Relaxed structures: Pnma ThSe2(001) on C2/c Nb2O5(111)

3 cells of ThSe2(001) on 2 of Nb2O5(111), with [100] along [01-1]; the film is strained by +3.8% and −4.1% in the plane and +0.3% along its normal. The learned potential PET-MAD placed the film on the substrate, for up to three pairs of terminations. DFT then relaxed up to 6 Å on each side of the interface, with the rest of the substrate held and the rest of the film rigid, and the same atoms of each slab alone.

The interface (48 Nb, 120 O, 60 Se and 30 Th atoms), relaxed in r2SCAN+rVV10:
258
Lattice="-0.3883 7.3682 0 -13.6664 0 0 0 0 56" pbc="T T F"
O -13.92 6.371 6.865
O -7.087 6.371 6.865
O -10.974 7.025 7.007
O -4.141 7.025 7.007
O -7.152 2.395 7.308
O -0.319 2.395 7.308
O -11.995 4.183 7.439
O -5.162 4.183 7.439
O -9.007 4.442 7.615
O -2.173 4.442 7.615
Nb -13.866 4.576 7.675
Nb -7.032 4.576 7.675
Nb -6.94 0.646 7.855
Nb -0.107 0.646 7.855
O -10.262 2.09 8.299
O -3.429 2.09 8.299
Nb -10.373 0.105 8.645
Nb -3.54 0.105 8.645
Nb -10.489 3.858 8.601
Nb -3.655 3.858 8.601
O -8.407 0.157 8.811
O -1.574 0.157 8.811
O -12.353 0.682 9.045
O -5.52 0.682 9.045
O -13.731 5.028 9.365
O -6.897 5.028 9.365
O -11.131 5.734 9.55
O -4.298 5.734 9.55
O -11.913 3.264 10.202
O -5.08 3.264 10.202
O -9.347 3.903 10.338
O -2.513 3.903 10.338
O -10.313 1.001 10.828
O -3.48 1.001 10.828
Nb -12.27 1.613 11.119
O -7.368 1.596 11.066
Nb -5.437 1.613 11.119
O -0.534 1.596 11.066
Nb -12.401 5.206 11.116
Nb -5.568 5.206 11.116
O -12.819 6.925 11.426
O -5.986 6.925 11.426
O -8.86 6.37 11.637
O -2.027 6.37 11.637
Nb -8.803 0.742 12.001
Nb -1.969 0.742 12.001
O -13.88 4.363 12.007
Nb -8.948 4.37 12.036
O -7.047 4.363 12.007
Nb -2.115 4.37 12.036
O -10.973 5.004 12.371
O -4.14 5.004 12.371
O -11.945 2.103 12.798
O -5.112 2.103 12.798
O -9.378 2.685 12.926
O -2.545 2.685 12.926
O -10.163 0.209 13.546
O -3.329 0.209 13.546
O -7.596 0.791 13.674
O -0.762 0.791 13.674
O -8.955 5.258 14.101
O -2.122 5.258 14.101
O -12.871 5.88 14.392
Nb -10.959 5.877 14.401
O -6.038 5.88 14.392
Nb -4.126 5.877 14.401
Nb -10.735 2.139 14.458
Nb -3.902 2.139 14.458
O -11.075 3.87 14.826
O -4.242 3.87 14.826
O -7.119 3.267 14.952
O -0.286 3.267 14.952
Nb -7.46 4.998 15.319
Nb -0.626 4.998 15.319
O -12.156 1.257 15.385
Nb -7.236 1.26 15.376
O -5.323 1.257 15.385
Nb -0.402 1.26 15.376
O -9.239 1.879 15.677
O -2.406 1.879 15.677
O -10.599 6.347 16.104
O -3.766 6.347 16.104
O -8.032 6.928 16.231
O -1.199 6.928 16.231
O -8.817 4.453 16.852
O -1.984 4.453 16.852
O -13.083 5.034 16.979
O -6.25 5.034 16.979
O -7.221 2.133 17.406
O -0.388 2.133 17.406
O -11.138 2.755 17.698
Nb -9.225 2.752 17.707
O -4.304 2.755 17.698
Nb -2.392 2.752 17.707
Nb -9.389 6.382 17.764
Nb -2.556 6.382 17.764
O -9.341 0.746 18.131
O -2.508 0.746 18.131
O -12.219 0.142 18.257
O -5.385 0.142 18.257
Nb -12.559 1.874 18.625
Nb -5.726 1.874 18.625
Nb -12.723 5.504 18.682
O -10.811 5.501 18.691
Nb -5.89 5.504 18.682
O -3.978 5.501 18.691
O -7.894 6.123 18.982
O -1.06 6.123 18.982
O -8.865 3.222 19.409
O -2.032 3.222 19.409
O -13.131 3.803 19.537
O -6.298 3.803 19.537
O -7.083 1.328 20.157
O -0.25 1.328 20.157
O -11.349 1.909 20.285
O -4.516 1.909 20.285
O -12.709 6.376 20.712
O -5.876 6.376 20.712
O -9.805 7.007 21.043
Nb -7.893 6.999 21.017
O -2.956 7.001 21.002
Nb -1.051 7.004 21.037
Nb -7.662 3.26 21.076
Nb -0.828 3.258 21.07
O -7.997 4.994 21.447
O -1.155 4.989 21.437
O -4.048 4.385 21.54
O -10.869 4.418 21.647
Nb -4.404 6.108 21.908
Nb -11.014 2.39 21.977
O -9.093 2.409 22.026
Nb -4.171 2.368 21.979
O -2.247 2.384 21.999
Nb -11.242 6.151 21.977
O -12.983 3.016 22.307
O -6.169 3.004 22.291
O -7.14 0.12 22.709
O -0.274 0.111 22.729
O -4.542 0.686 22.812
O -11.384 0.727 22.878
O -5.763 5.569 23.413
O -12.571 5.585 23.495
O -3.088 6.093 23.517
O -9.981 6.221 23.689
O -4.137 3.297 24.024
O -10.967 3.326 24.155
O -1.244 3.883 24.212
Nb -6.164 3.893 24.344
Nb -5.964 0.143 24.396
Nb -12.986 3.888 24.358
Nb -12.771 0.153 24.471
O -8.073 3.846 24.486
O -6.197 1.918 24.749
O -13.07 1.935 24.817
O -2.355 1.363 24.972
Nb -2.651 3.149 25.163
Nb -2.935 6.704 25.172
O -9.187 1.368 25.306
O -0.956 6.748 25.329
Nb -9.58 3.141 25.401
Nb -9.747 6.737 25.394
O -7.752 6.755 25.367
O -4.806 7.144 25.421
O -11.681 7.112 25.578
O -5.674 4.466 25.974
O -13.008 4.505 26.058
O -3.063 5.059 26.177
O -9.669 5 26.325
Se -11.182 2.684 27.62
Se -2.353 2.689 27.687
Se -7.177 2.791 27.778
Th -4.734 4.605 28.086
Th -13.771 4.613 28.203
Se -9.077 0.127 28.346
Se -13.594 0.142 28.387
Se -4.447 0.149 28.413
Th -9.227 4.658 28.633
Se -2.451 5.324 29.837
Se -11.676 5.419 29.936
Se -6.847 5.492 29.952
Th -6.823 0.99 30.126
Th -11.39 0.909 30.163
Th -2.266 0.775 30.258
Se -13.689 2.86 30.67
Se -4.594 2.887 30.677
Se -9.175 2.88 30.927
Se -13.92 6.58 32.246
Se -9.332 6.551 32.192
Se -4.683 6.547 32.285
Th -11.532 4.538 32.694
Th -6.977 4.538 32.694
Th -2.421 4.538 32.694
Se -11.342 1.628 33.099
Se -6.787 1.628 33.099
Se -2.231 1.628 33.099
Se -13.771 3.751 34.411
Se -9.215 3.751 34.411
Se -4.66 3.751 34.411
Th -13.581 0.842 34.819
Th -9.025 0.842 34.819
Th -4.47 0.842 34.819
Se -11.616 6.177 35.273
Se -7.06 6.177 35.273
Se -2.505 6.177 35.273
Se -11.423 2.492 36.795
Se -6.867 2.492 36.795
Se -2.312 2.492 36.795
Th -13.775 4.526 37.25
Th -9.219 4.526 37.25
Th -4.664 4.526 37.25
Se -13.577 0.067 37.657
Se -9.021 0.067 37.657
Se -4.466 0.067 37.657
Se -11.537 5.311 38.969
Se -6.981 5.311 38.969
Se -2.426 5.311 38.969
Th -11.338 0.852 39.375
Th -6.782 0.852 39.375
Th -2.227 0.852 39.375
Se -13.691 2.885 39.828
Se -9.135 2.885 39.828
Se -4.58 2.885 39.828
Se -13.884 6.569 41.355
Se -9.328 6.569 41.355
Se -4.773 6.569 41.355
Th -11.532 4.538 41.808
Th -6.977 4.538 41.808
Th -2.421 4.538 41.808
Se -11.342 1.628 42.213
Se -6.787 1.628 42.213
Se -2.231 1.628 42.213
Se -13.771 3.751 43.525
Se -9.215 3.751 43.525
Se -4.66 3.751 43.525
Th -13.581 0.842 43.933
Th -9.025 0.842 43.933
Th -4.47 0.842 43.933
Se -11.634 6.191 44.385
Se -7.079 6.191 44.385
Se -2.523 6.191 44.385
Se -11.383 2.562 45.877
Se -6.828 2.562 45.877
Se -2.272 2.562 45.877
Th -13.696 4.5 46.55
Th -9.14 4.5 46.55
Th -4.585 4.5 46.55
Se -13.944 7.345 46.687
Se -9.388 7.345 46.687
Se -4.833 7.345 46.687
Th -11.297 0.901 48.228
Th -6.741 0.901 48.228
Th -2.186 0.901 48.228
Se -11.515 5.299 48.376
Se -6.96 5.299 48.376
Se -2.404 5.299 48.376
Se -13.611 2.426 49.18
Se -9.056 2.426 49.18
Se -4.5 2.426 49.18

The strained slab of Pnma ThSe2(001) alone (60 Se and 30 Th atoms), relaxed in r2SCAN+rVV10:
90
Lattice="-0.3883 7.3682 0 -13.6664 0 0 0 0 35.84" pbc="T T F"
Se -11.532 2.859 7.173
Se -6.976 2.859 7.173
Se -2.421 2.859 7.173
Se -13.638 0.009 7.922
Se -9.082 0.009 7.922
Se -4.527 0.009 7.922
Th -13.843 4.445 8.031
Th -9.287 4.445 8.031
Th -4.732 4.445 8.031
Se -11.591 5.374 9.556
Se -7.035 5.374 9.556
Se -2.48 5.374 9.556
Th -11.459 0.852 9.71
Th -6.903 0.852 9.71
Th -2.348 0.852 9.71
Se -13.761 2.799 10.383
Se -9.206 2.799 10.383
Se -4.65 2.799 10.383
Se -13.884 6.53 11.86
Se -9.329 6.53 11.86
Se -4.773 6.53 11.86
Th -11.559 4.514 12.31
Th -7.004 4.514 12.31
Th -2.449 4.514 12.31
Se -11.37 1.604 12.715
Se -6.814 1.604 12.715
Se -2.259 1.604 12.715
Se -13.798 3.728 14.027
Se -9.242 3.728 14.027
Se -4.687 3.728 14.027
Th -13.608 0.818 14.435
Th -9.053 0.818 14.435
Th -4.497 0.818 14.435
Se -11.643 6.153 14.889
Se -7.088 6.153 14.889
Se -2.532 6.153 14.889
Se -11.45 2.469 16.411
Se -6.894 2.469 16.411
Se -2.339 2.469 16.411
Th -13.802 4.502 16.866
Th -9.246 4.502 16.866
Th -4.691 4.502 16.866
Se -13.604 0.043 17.273
Se -9.048 0.043 17.273
Se -4.493 0.043 17.273
Se -11.564 5.287 18.585
Se -7.008 5.287 18.585
Se -2.453 5.287 18.585
Th -11.365 0.828 18.991
Th -6.81 0.828 18.991
Th -2.254 0.828 18.991
Se -13.718 2.861 19.444
Se -9.162 2.861 19.444
Se -4.607 2.861 19.444
Se -13.911 6.546 20.971
Se -9.355 6.546 20.971
Se -4.8 6.546 20.971
Th -11.559 4.514 21.424
Th -7.004 4.514 21.424
Th -2.449 4.514 21.424
Se -11.37 1.604 21.829
Se -6.814 1.604 21.829
Se -2.259 1.604 21.829
Se -13.798 3.728 23.141
Se -9.242 3.728 23.141
Se -4.687 3.728 23.141
Th -13.608 0.818 23.549
Th -9.053 0.818 23.549
Th -4.497 0.818 23.549
Se -11.661 6.168 24
Se -7.106 6.168 24
Se -2.55 6.168 24
Se -11.41 2.538 25.493
Se -6.855 2.538 25.493
Se -2.299 2.538 25.493
Th -13.723 4.476 26.166
Th -9.167 4.476 26.166
Th -4.612 4.476 26.166
Se -13.971 7.321 26.302
Se -9.416 7.321 26.302
Se -4.86 7.321 26.302
Th -11.324 0.877 27.844
Th -6.768 0.877 27.844
Th -2.213 0.877 27.844
Se -11.543 5.275 27.992
Se -6.987 5.275 27.992
Se -2.432 5.275 27.992
Se -13.638 2.403 28.796
Se -9.083 2.403 28.796
Se -4.527 2.403 28.796
